Relaxed structures: Mo(110) on Ti2N(110) (anti-rutile structure)

The metal film is strained to fit the substrate, and the learned potential PET-MAD placed it. DFT then relaxed the substrate's upper half and the film's two nearest planes, with the rest of the film rigid.

The substrate's slab alone (24 N and 48 Ti atoms), relaxed in r2SCAN+rVV10:
72
Lattice="-6.9649 3.0186 0 -6.9649 -9.0557 0 0 0 29.3982" pbc="T T F"
Ti -10.447 -6.04 5.5
Ti -10.447 -3.021 5.5
Ti -3.482 -3.021 5.5
Ti -3.482 -0.002 5.5
N -6.966 -6.039 6.722
N -6.966 -3.02 6.722
N -6.966 -0.002 6.722
N -0.001 -0.002 6.722
Ti -8.343 -7.548 6.791
Ti -12.555 -4.53 6.793
N -10.449 -4.53 6.791
Ti -8.343 -4.529 6.791
Ti -5.59 -4.53 6.793
N -3.484 -4.53 6.791
Ti -8.343 -1.511 6.791
Ti -5.59 -1.511 6.793
N -3.484 -1.511 6.791
Ti -1.378 -1.511 6.791
Ti -5.59 1.507 6.793
N -3.484 1.507 6.791
Ti -10.448 -6.038 8.202
Ti -10.448 -3.02 8.202
Ti -3.483 -3.02 8.202
Ti -3.483 -0.001 8.202
Ti -6.966 -6.037 8.864
Ti -6.966 -3.019 8.864
Ti -6.966 0 8.864
Ti -0.001 0 8.864
Ti -9.032 -7.546 10.272
N -6.965 -7.546 10.272
N -10.447 -6.037 10.272
Ti -11.863 -4.528 10.272
Ti -9.032 -4.528 10.272
N -6.965 -4.528 10.272
Ti -4.898 -4.528 10.272
N -10.447 -3.019 10.272
N -3.482 -3.019 10.272
Ti -9.032 -1.509 10.272
N -6.965 -1.509 10.272
Ti -4.898 -1.509 10.272
Ti -2.067 -1.509 10.272
N -3.482 0 10.272
N -6.965 1.509 10.272
Ti -4.898 1.509 10.272
Ti -6.965 -6.037 11.679
Ti -6.965 -3.019 11.679
Ti -6.965 0 11.679
Ti 0 0 11.679
Ti -10.448 -6.038 12.34
Ti -10.448 -3.02 12.34
Ti -3.483 -3.02 12.34
Ti -3.483 -0.001 12.34
N -10.447 -4.53 13.75
N -10.447 -1.511 13.75
N -3.482 -1.511 13.75
N -3.482 1.507 13.75
Ti -8.342 -7.548 13.753
N -6.965 -6.039 13.821
Ti -12.553 -4.53 13.752
Ti -8.342 -4.529 13.753
Ti -5.588 -4.53 13.752
N -6.965 -3.02 13.821
Ti -8.342 -1.511 13.753
Ti -5.588 -1.511 13.752
Ti -1.377 -1.511 13.753
N -6.965 -0.002 13.821
Ti -5.588 1.507 13.752
N -6.965 3.017 13.821
Ti -10.447 -6.039 15.042
Ti -10.447 -3.021 15.042
Ti -3.483 -3.021 15.042
Ti -3.483 -0.002 15.042

The strained film alone (52 Mo atoms), relaxed in r2SCAN+rVV10:
52
Lattice="-6.9649 3.0186 0 -6.9649 -9.0557 0 0 0 29.3982" pbc="T T F"
Mo -6.502 -8.352 17.173
Mo -5.431 -6.03 17.173
Mo -8.11 -5.797 17.173
Mo -10.789 -5.565 17.173
Mo -4.36 -3.708 17.173
Mo -7.038 -3.475 17.173
Mo -9.717 -3.243 17.173
Mo -3.288 -1.386 17.173
Mo -5.967 -1.154 17.173
Mo -8.646 -0.921 17.173
Mo -2.216 0.936 17.173
Mo -4.895 1.168 17.173
Mo -7.574 1.401 17.173
Mo -7.307 -7.079 19.407
Mo -9.985 -6.847 19.407
Mo -6.235 -4.757 19.407
Mo -8.914 -4.525 19.407
Mo -11.593 -4.292 19.407
Mo -2.485 -2.667 19.407
Mo -5.164 -2.435 19.407
Mo -7.842 -2.203 19.407
Mo -10.521 -1.97 19.407
Mo -1.413 -0.345 19.407
Mo -4.092 -0.113 19.407
Mo -6.771 0.119 19.407
Mo -5.699 2.441 19.407
Mo -6.505 -8.359 21.713
Mo -5.434 -6.037 21.713
Mo -8.112 -5.805 21.713
Mo -10.791 -5.573 21.713
Mo -4.362 -3.715 21.713
Mo -7.041 -3.483 21.713
Mo -9.72 -3.251 21.713
Mo -3.29 -1.393 21.713
Mo -5.969 -1.161 21.713
Mo -8.648 -0.929 21.713
Mo -2.219 0.929 21.713
Mo -4.898 1.161 21.713
Mo -7.577 1.393 21.713
Mo -7.309 -7.082 23.936
Mo -9.988 -6.85 23.936
Mo -6.237 -4.76 23.936
Mo -8.916 -4.528 23.936
Mo -11.595 -4.296 23.936
Mo -2.487 -2.67 23.936
Mo -5.166 -2.438 23.936
Mo -7.845 -2.206 23.936
Mo -10.523 -1.974 23.936
Mo -1.415 -0.348 23.936
Mo -4.094 -0.116 23.936
Mo -6.773 0.116 23.936
Mo -5.701 2.438 23.936
